Relaxed surfaces of TcHfTiZr3Se12 (P1)

Miller indices refer to the conventional cell with roughly a = 7.4 Å, b = 11.1 Å, c = 7.2 Å, alpha = 59.0°, beta = 75.0°, gamma = 59.9°. A slab's termination, or an adsorbate's site, needn't be the most stable one. Unless it was free, the lattice is the bulk crystal's, which may come from another functional.

A (001) slab (4 Hf, 48 Se, 4 Tc, 4 Ti and 12 Zr atoms), relaxed in r2SCAN+rVV10 with the first 24 atoms held:
72
Lattice="9.7769 0 0 2.7541 14.5347 0 0 0 24.3335" pbc="T T F"
Se 9.097 1.948 10.633
Se 3.415 6.779 10.605
Se 10.474 9.216 10.633
Se 4.792 14.047 10.605
Se 5.575 0.81 10.677
Se 2.86 3.278 10.664
Se 6.2 4.427 10.651
Se 9.808 5.702 10.657
Se 6.952 8.077 10.677
Se 4.237 10.545 10.664
Se 7.577 11.694 10.651
Se 11.185 12.969 10.657
Se 7.661 0.455 13.687
Se 1.4 1.591 13.657
Se 4.954 2.888 13.727
Se 8.319 3.963 13.657
Se 2.159 5.232 13.707
Se 5.51 6.394 13.694
Se 9.038 7.722 13.687
Se 2.777 8.858 13.657
Se 6.331 10.155 13.727
Se 9.696 11.23 13.657
Se 3.537 12.499 13.707
Se 6.887 13.662 13.694
Se 7.76 0.392 7.547
Se 1.329 1.552 7.539
Se 4.857 2.887 7.526
Se 8.374 4.021 7.503
Se 5.515 6.387 7.504
Se 9.137 7.659 7.547
Se 2.706 8.82 7.539
Se 6.234 10.154 7.526
Se 9.751 11.288 7.503
Se 6.892 13.654 7.504
Se 2.159 5.318 7.569
Se 3.536 12.585 7.569
Ti 9.763 0.03 9.122
Zr 3.464 1.168 9.073
Hf 6.965 2.421 9.078
Zr 0.757 3.669 9.09
Tc 4.168 4.84 9.09
Zr 7.651 6.035 9.091
Ti 11.14 7.298 9.122
Zr 4.841 8.436 9.073
Hf 8.342 9.688 9.078
Zr 2.134 10.936 9.09
Tc 5.545 12.107 9.09
Zr 9.028 13.302 9.091
Tc 6.971 2.413 15.226
Zr 10.454 3.604 15.249
Zr 7.64 6.007 15.24
Hf 11.146 7.262 15.245
Tc 8.348 9.68 15.226
Zr 11.831 10.871 15.249
Zr 9.017 13.275 15.24
Hf 12.523 14.529 15.245
Zr 3.556 1.238 15.256
Ti 4.166 4.868 15.258
Zr 4.933 8.505 15.256
Ti 5.543 12.135 15.258
Se 5.664 0.853 16.819
Se 8.998 1.998 16.812
Se 2.835 3.276 16.806
Se 6.215 4.347 16.758
Se 9.757 5.647 16.835
Se 3.501 6.784 16.795
Se 7.041 8.12 16.819
Se 10.375 9.266 16.812
Se 4.212 10.543 16.806
Se 7.592 11.614 16.758
Se 11.134 12.914 16.835
Se 4.878 14.051 16.795
